Relaxed surfaces of AcPaO4 (R-3m)

Miller indices refer to the conventional cell with roughly a = 4.0 Å, c = 19.4 Å. A slab's termination, or an adsorbate's site, needn't be the most stable one. Unless it was free, the lattice is the bulk crystal's, which may come from another functional.

A (01-12) slab (5 Ac, 20 O and 5 Pa atoms), relaxed in r2SCAN:
30
Lattice="3.9938 0 0 0 6.8722 0 0 0 30.6087" pbc="T T F"
O 0 1.998 8.036
O 1.997 6.077 8.068
Ac 0 4.609 8.714
Pa 1.997 1.143 8.9
O 1.997 3.251 9.505
O 0 0.125 9.785
O 1.997 0.959 11.168
O 0 4.768 11.252
Ac 1.997 3.415 12.029
Pa 0 6.823 12.048
O 0 1.999 12.782
O 1.997 5.888 12.909
O 0 6.598 14.412
O 1.997 3.635 14.581
Ac 0 2.23 15.304
Pa 1.997 5.666 15.304
O 1.997 0.826 16.028
O 0 4.734 16.197
O 1.997 5.445 17.699
O 0 2.462 17.827
Ac 1.997 1.045 18.579
Pa 0 4.51 18.561
O 1.997 3.502 19.441
O 0 6.565 19.357
O 0 4.335 20.824
O 1.997 1.21 21.104
Pa 1.997 3.318 21.709
Ac 0 6.723 21.895
O 1.997 5.256 22.54
O 0 2.462 22.573
